Relaxed point defects in CdSe2O5 (C2/c)

Each is one defect in a periodic cell, named by the atoms that it adds and removes. Nearby atoms may have rearranged, and its site needn't be the most stable one. Unless it was free, the lattice is the bulk crystal's, which may come from another functional.

As in place of one Se atom (AsCd8O40Se15, charge -1), loosely relaxed in r2SCAN+rVV10:
64
Lattice="-6.9975 -5.6604 5.1568 6.9975 -5.6604 -5.1568 2.1019 0 10.2859" pbc="T T T"
O 6.309 -5.008 -1.64
Cd 4.743 -6.676 -1.367
O 2.456 -2.46 -1.405
O 3.015 -8.115 -1.143
O 3.343 -4.88 -1.039
As 0.823 -7.268 0.468
O 4.821 -6.379 0.918
O 1.11 -8.897 1.037
O 0.69 -0.728 0.992
Cd -0.682 -10.171 1.275
Cd 3.244 -4.696 1.253
O 1.544 -3.165 1.333
O 1.875 -6.392 1.534
O -0.679 -6.774 1.606
Se 5.766 -7.274 1.983
Se 1.679 -1.64 1.995
Se -2.285 -7.231 2.095
Se -0.789 -4.078 3.15
O -4.863 -4.88 3.623
O 3.182 -4.867 3.558
O 3.48 -8.128 3.736
Cd 1.687 -6.683 3.705
O -0.567 -2.509 3.709
O 5.744 -4.689 3.783
O -2.3 -4.649 3.948
O 1.849 -10.355 4.048
O 4.085 -2.462 4.031
O 0.066 -8.23 4.055
O 0.251 -4.945 4.16
Se 0.213 -9.785 4.633
Se 4.217 -4.041 4.582
Se -3.909 -3.982 4.686
Se -2.196 -7.279 5.726
Se 5.895 -7.262 5.688
Se 1.903 -1.62 5.686
O 1.783 -6.428 6.01
O 2.032 -3.186 6.255
O -2.078 -8.825 6.355
O -3.746 -6.629 6.445
Cd 0.324 -4.683 6.406
O 4.355 -6.618 6.474
O 0.367 -1.002 6.47
O 2.667 -8.833 6.559
O -1.377 -3.174 6.563
O 6.899 -6.325 6.654
O -1.184 -6.406 6.756
Se 2.757 -7.257 7.112
Se 4.493 -3.979 8.19
Se 0.329 -9.73 8.264
Se -3.665 -4.031 8.33
O 0.342 -4.973 8.67
O 2.866 -4.645 8.745
O 0.474 -8.192 8.89
Cd -1.186 -6.665 9.026
Cd 2.817 -1.011 9.01
O 1.155 -2.542 9.141
O 1.293 -10.638 9.301
O -2.593 -4.864 9.33
Se 1.395 -4.114 9.668
O -1.097 -6.327 11.255
O -0.931 -3.121 11.522
Cd -2.609 -4.653 11.63
O -0.381 -8.814 11.804
O -4.074 -6.435 11.885

As in place of one Se atom (AsCd8O40Se15, charge +1), loosely relaxed in r2SCAN+rVV10:
64
Lattice="-6.9975 -5.6604 5.1568 6.9975 -5.6604 -5.1568 2.1019 0 10.2859" pbc="T T T"
O 6.26 -4.835 -1.765
O 2.465 -2.524 -1.589
O 3.077 -8.175 -1.399
Cd 4.778 -6.682 -1.331
O 3.351 -4.909 -0.998
O 4.718 -6.373 0.93
O 0.592 -0.811 0.908
Cd -0.908 -10.389 1.022
O 0.912 -9.024 0.984
Cd 3.24 -4.661 1.253
O 1.559 -3.181 1.314
O -0.816 -6.783 1.431
As 0.663 -7.601 1.793
Se 5.806 -7.171 1.941
O 1.846 -6.454 1.923
Se 1.624 -1.635 1.95
Se -2.504 -7.332 2.114
Se -0.644 -4.116 3.167
O -4.76 -4.972 3.542
O 3.315 -4.714 3.534
O 0.386 -8.027 3.557
O 3.567 -8.175 3.701
O -0.539 -2.527 3.695
O 1.833 -10.383 3.753
O 5.872 -4.572 3.825
O -2.22 -4.712 3.851
Cd 2.185 -6.441 4.245
Se 0.358 -9.689 4.332
O 0.338 -4.952 4.26
Se -3.801 -3.991 4.515
Se 4.369 -3.908 4.582
Se 5.799 -7.257 5.619
Se 1.91 -1.635 5.603
Se -2.23 -7.21 5.752
O 0.262 -0.958 6.147
O 4.122 -6.719 6.168
O 2.025 -3.158 6.279
O -2.057 -8.76 6.35
O -3.829 -6.591 6.399
O 1.62 -6.488 6.375
Cd 0.272 -4.592 6.498
O 2.557 -8.88 6.627
O -1.417 -3.109 6.632
O 6.694 -6.325 6.712
O -1.285 -6.282 6.79
Se 2.762 -7.348 7.281
Se 0.404 -9.679 8.121
Se 4.396 -4.134 8.229
Se -3.451 -4.036 8.203
O 0.335 -4.925 8.742
O 0.646 -8.159 8.78
Cd 2.878 -1.056 8.925
Cd -1.025 -6.675 9.032
O 2.886 -4.695 9.048
O 1.375 -10.65 9.089
O 1.152 -2.505 9.068
O -2.805 -8.001 9.204
O -2.571 -4.929 9.289
Se 1.326 -4.018 9.753
O -1.2 -6.36 11.306
O -0.993 -3.144 11.352
Cd -2.686 -4.625 11.571
O -0.464 -8.853 11.711
O -4.166 -6.367 11.813

As in place of one Se atom (AsCd8O40Se15, atomic moments summing to 0.8 μB), relaxed in r2SCAN+rVV10:
64
Lattice="-6.9975 -5.6604 5.1568 6.9975 -5.6604 -5.1568 2.1019 0 10.2859" pbc="T T T"
O 6.29 -4.969 -1.636
O 2.464 -2.477 -1.415
Cd 4.769 -6.674 -1.289
O 3.033 -8.126 -1.148
O 3.343 -4.892 -0.977
As 0.837 -7.296 0.664
O 0.99 -8.94 1.036
O 4.806 -6.349 0.971
O 0.697 -0.758 0.954
Cd -0.762 -10.318 1.252
O -0.737 -6.658 1.258
Cd 3.291 -4.649 1.31
O 1.569 -3.175 1.382
O 1.892 -6.402 1.647
Se -2.292 -7.262 2.007
Se 5.771 -7.252 2.012
Se 1.686 -1.628 2
Se -0.711 -4.066 3.143
O -4.824 -4.896 3.559
O 3.218 -4.873 3.598
O -0.531 -2.508 3.728
O 3.51 -8.138 3.756
O 5.774 -4.663 3.812
O 1.844 -10.345 3.943
O 0.129 -8.179 3.863
Cd 1.81 -6.647 3.908
O -2.265 -4.664 3.887
O 4.101 -2.462 4.001
O 0.279 -4.955 4.176
Se 0.244 -9.701 4.552
Se -3.837 -4.025 4.608
Se 4.256 -4.014 4.607
Se -2.193 -7.251 5.709
Se 5.866 -7.27 5.704
Se 1.88 -1.625 5.681
O 1.744 -6.405 6.169
O -2.023 -8.801 6.311
O 2.03 -3.18 6.279
O 4.303 -6.635 6.427
Cd 0.297 -4.629 6.439
O -3.737 -6.629 6.474
O 0.352 -0.983 6.467
O 2.611 -8.825 6.58
O -1.401 -3.14 6.563
O -1.184 -6.37 6.73
O 6.857 -6.372 6.727
Se 2.762 -7.277 7.19
Se 0.35 -9.711 8.254
Se -3.637 -4.024 8.294
Se 4.434 -4.034 8.274
O 0.326 -4.955 8.7
O 0.522 -8.175 8.894
Cd -1.171 -6.671 8.993
O 2.881 -4.692 9.007
Cd 2.836 -1.015 8.969
O 1.15 -2.52 9.109
O 1.319 -10.636 9.271
O -2.604 -4.897 9.294
Se 1.315 -4.062 9.729
O -1.183 -6.377 11.267
O -0.97 -3.151 11.488
Cd -2.675 -4.64 11.568
O -0.361 -8.821 11.716
O -4.089 -6.423 11.855
